Relaxed structures: InMnF4

In InMnF4, every In atom was replaced by Ag, Hg or Tl. Each began in the structure of InMnF4, and the atoms and the lattice relaxed within its symmetry.

InMnF4 (P-43m), spin-polarized, unstable to distortion according to a learned potential, relaxed in PBEsol (GPAW):
{"group": "P-43m", "cell": {"a": 4.766}, "sites": [["F", "4e", 0.2365, 0.2365, 0.7635], ["In", "1b", 0.5, 0.5, 0.5], ["Mn", "1a", 0, 0, 0]]}

HgMnF4 (P-43m), held on the lattice of InMnF4, spin-polarized, relaxed in PBEsol (GPAW):
{"group": "P-43m", "cell": {"a": 4.766}, "sites": [["F", "4e", 0.2337, 0.2337, 0.7663], ["Hg", "1b", 0.5, 0.5, 0.5], ["Mn", "1a", 0, 0, 0]]}
